Relaxed surfaces of PTe31Cd15AlZn16 (P1)

Miller indices refer to the conventional cell with roughly a = 12.4 Å, b = 12.4 Å, c = 12.6 Å, alpha = 90.0°, beta = 90.0°, gamma = 90.1°. A slab's termination, or an adsorbate's site, needn't be the most stable one. Unless it was free, the lattice is the bulk crystal's, which may come from another functional.

A (1-10) slab (2 Al, 30 Cd, 2 P, 62 Te and 32 Zn atoms), relaxed in r2SCAN with the first 64 atoms held:
128
Lattice="12.6875 0 0 0.0045 17.7586 0 0 0 30.0237" pbc="T T F"
Cd 0.227 0.022 11.423
Te 4.589 2.205 11.638
Te 4.6 15.553 11.635
Cd 6.33 0.009 11.675
Te 11.014 2.148 11.661
Cd 0.005 4.415 11.65
Cd 6.328 4.406 11.668
Te 4.625 6.649 11.668
Te 10.98 6.668 11.667
Cd 0.033 8.872 11.682
Cd 6.34 8.87 11.669
Te 4.628 11.108 11.667
Te 11.079 11.216 11.668
Al 0.004 13.336 11.655
Cd 6.332 13.346 11.666
Te 11.122 15.475 11.662
Te 1.609 13.318 13.78
Zn 3.156 15.583 13.845
Te 1.683 0.016 13.864
Zn 3.181 2.213 13.888
Zn 9.529 2.209 13.865
Te 1.709 4.441 13.912
Te 8.064 4.439 13.891
Zn 3.177 6.67 13.909
Zn 9.531 6.668 13.904
Te 1.685 8.867 13.932
Te 8.079 8.904 13.882
Zn 3.159 11.053 13.872
Zn 9.553 11.124 13.938
Te 8.062 13.317 13.891
Zn 9.557 15.508 13.893
Te 8.084 17.731 13.883
Cd 0.005 -0.001 16.103
Cd 6.334 0.001 16.114
Te 4.603 2.238 16.145
Te 10.979 2.224 16.104
Cd 6.326 4.469 16.11
Cd 12.667 4.465 16.132
Te 11.017 6.723 16.111
Cd 6.328 8.882 16.112
Te 11.017 11.037 16.134
Te 4.573 11.094 16.12
Cd 6.325 13.289 16.124
Cd 12.665 13.296 16.139
Te 4.606 15.523 16.086
Te 10.979 15.536 16.128
Te 4.577 6.668 16.167
Cd 0.2 8.879 16.369
Te 8.075 0.028 18.349
Zn 9.53 2.262 18.314
Te 8.058 4.456 18.342
Zn 9.564 6.639 18.315
P 1.731 8.895 18.335
Zn 3.007 10.832 18.333
Zn 9.539 11.087 18.346
Te 1.733 13.25 18.32
Te 8.059 13.306 18.341
Zn 3.168 15.491 18.333
Zn 9.507 15.535 18.348
Te 1.717 17.742 18.335
Zn 3.131 2.229 18.373
Zn 3.019 6.979 18.37
Te 8.073 8.855 18.351
Te 1.625 4.502 18.46
Te 10.792 6.639 7.046
Te 10.827 11.097 7.024
Te 10.884 2.129 7.076
Te 4.438 2.181 7.086
Te 4.499 6.658 7.083
Te 4.4 11.131 7.128
Te 4.356 15.539 7.127
Te 10.916 15.648 7.057
Cd 5.888 4.386 7.803
Cd 12.24 4.407 7.766
Cd 5.884 8.912 7.822
Cd 12.243 8.853 7.756
Cd 5.848 13.364 7.83
Cd 12.199 13.351 7.767
Cd 5.889 17.726 7.804
Cd 12.533 0.027 7.894
Zn 3.04 1.955 9.336
Zn 9.579 11.143 9.322
Zn 9.632 15.541 9.319
Zn 9.62 2.19 9.356
Te 1.746 4.371 9.44
Zn 3.216 6.598 9.366
Zn 9.569 6.642 9.363
Te 1.731 8.853 9.447
Zn 3.16 11.11 9.43
Te 8.094 13.347 9.442
Zn 3.043 15.861 9.399
P 1.754 0.021 9.453
Te 8.098 4.411 9.459
Te 8.114 8.909 9.466
Te 8.105 17.73 9.469
Te 1.63 13.379 9.588
Cd 0.378 8.923 20.441
Te 4.681 2.235 20.536
Te 11.128 2.298 20.491
Al 12.681 4.46 20.542
Te 11.169 6.631 20.481
Te 4.659 6.675 20.495
Te 11.086 11.028 20.494
Te 4.665 11.072 20.472
Te 4.697 15.533 20.513
Te 11.054 15.542 20.507
Cd 6.442 0 20.686
Cd 6.432 4.475 20.686
Cd 6.442 8.881 20.707
Cd 0.104 13.285 20.651
Cd 6.427 13.277 20.684
Cd 0.149 17.729 20.691
Zn 2.681 2.172 22.172
Zn 9.15 2.261 22.235
Zn 9.193 6.636 22.215
Zn 2.691 6.746 22.16
Zn 2.776 11.092 22.242
Zn 9.163 11.088 22.223
Zn 2.768 15.516 22.248
Zn 9.124 15.518 22.239
Te 1.417 4.448 22.748
Te 8.056 0.029 23.007
Te 8.025 4.457 23.028
Te 8.076 8.843 23.014
Te 1.577 8.903 23.032
Te 1.633 13.311 23.032
Te 8.011 13.296 23.026
Te 1.638 17.741 23.079

A (110) slab (2 Al, 30 Cd, 2 P, 62 Te and 32 Zn atoms), relaxed in r2SCAN with the first 64 atoms held:
128
Lattice="12.6875 0 0 -0.0023 17.7922 0 0 0 30.1047" pbc="T T F"
Zn 3.015 8.925 11.427
Te 10.975 2.223 11.737
Zn 3.173 4.464 11.736
Zn 9.526 4.459 11.738
Te 4.573 6.722 11.738
Te 11.013 6.666 11.683
Te 4.593 11.087 11.732
Zn 3.148 13.296 11.702
Te 10.971 15.579 11.749
Zn 9.501 0.007 11.75
Te 4.62 2.223 11.757
Zn 9.559 8.87 11.767
Te 11.114 11.113 11.81
Zn 9.549 13.345 11.777
Te 4.598 15.537 11.763
Zn 3.16 17.784 11.795
Cd 6.321 6.665 13.937
Cd 12.662 6.687 13.941
Te 8.053 8.897 13.95
Te 1.621 9.015 13.904
Cd 6.324 11.117 13.939
Al 12.683 11.106 13.949
Te 8.053 0 13.98
Cd 0 2.205 13.991
Cd 6.323 2.223 13.999
Te 8.059 4.446 13.967
Te 1.705 4.467 13.965
Te 1.601 13.231 13.967
Te 8.054 13.342 13.969
Cd 6.317 15.575 13.997
Cd 12.657 15.59 13.99
Te 1.726 17.772 14.035
Zn 9.525 8.869 16.144
Te 11.071 11.119 16.069
Zn 9.534 0.005 16.198
Te 4.585 2.193 16.201
Zn 3.176 4.442 16.193
Zn 9.525 4.42 16.197
Te 4.599 6.7 16.168
Te 10.975 6.659 16.183
Zn 3.127 8.927 16.177
Te 4.62 11.118 16.177
Zn 3.152 13.323 16.232
Zn 9.545 13.389 16.161
Te 4.565 15.571 16.192
Te 11.009 15.585 16.248
Te 11.01 2.215 16.258
Zn 3 17.784 16.453
Te 8.068 0.009 18.43
Cd 0.222 1.978 18.384
Cd 6.325 2.23 18.397
Te 1.679 4.419 18.389
Te 8.075 4.438 18.433
Cd 0.001 6.658 18.407
Cd 6.329 6.668 18.406
Te 1.709 8.89 18.423
Te 8.071 8.904 18.379
Cd 0.025 11.133 18.413
Cd 6.332 11.119 18.415
Te 8.071 13.333 18.381
Te 1.677 13.383 18.418
Cd 6.32 15.562 18.403
Cd 0.192 15.82 18.406
P 1.723 17.786 18.391
Te 4.696 2.226 7.049
Te 11.023 2.228 7.066
Te 4.636 6.735 7.093
Te 11.109 6.678 7.1
Te 4.618 11.052 7.088
Te 4.719 15.559 7.07
Te 11.029 15.57 7.058
Te 11.119 11.111 7.153
Zn 9.923 0.002 7.864
Zn 3.604 4.471 7.856
Zn 9.967 4.481 7.89
Zn 9.994 8.883 7.897
Zn 3.609 13.321 7.85
Zn 9.99 13.325 7.904
Zn 3.606 17.789 7.867
Zn 3.361 8.883 8.023
Cd 6.243 2.239 9.392
Cd 12.618 2.244 9.381
Cd 6.231 6.706 9.392
Cd 0.143 6.896 9.364
Cd 0.206 10.881 9.354
Cd 6.227 11.103 9.369
Cd 6.263 15.528 9.417
Cd 12.602 15.574 9.384
Te 1.664 0.002 9.605
Te 1.652 4.471 9.579
Te 7.984 4.469 9.586
P 1.669 8.875 9.571
Te 8.029 8.915 9.611
Te 1.638 13.336 9.559
Te 8.026 13.304 9.617
Te 7.974 17.786 9.594
Zn 2.98 0.021 20.326
Te 10.95 15.551 20.537
Te 4.598 2.183 20.635
Te 11.014 2.215 20.632
Zn 3.154 4.395 20.579
Te 10.915 6.694 20.615
Te 4.585 11.123 20.649
Te 10.952 11.122 20.619
Te 4.557 15.616 20.639
Zn 9.446 4.481 20.721
Te 4.59 6.645 20.669
Zn 3.112 8.888 20.708
Zn 9.425 8.925 20.688
Zn 9.445 13.346 20.676
Zn 3.106 13.372 20.676
Zn 9.445 17.722 20.722
Al 0.408 2.204 22.11
Cd 6.775 2.204 22.314
Cd 0.383 6.685 22.291
Cd 6.791 6.657 22.333
Cd 0.441 11.129 22.325
Cd 6.768 11.135 22.324
Cd 0.367 15.549 22.267
Cd 6.749 15.583 22.302
Te 1.732 0.144 22.798
Te 1.696 4.283 22.877
Te 8.237 4.423 23.041
Te 1.869 8.86 23.037
Te 8.217 8.903 23.02
Te 1.874 13.387 23.024
Te 8.222 13.364 23
Te 8.236 17.786 23.041
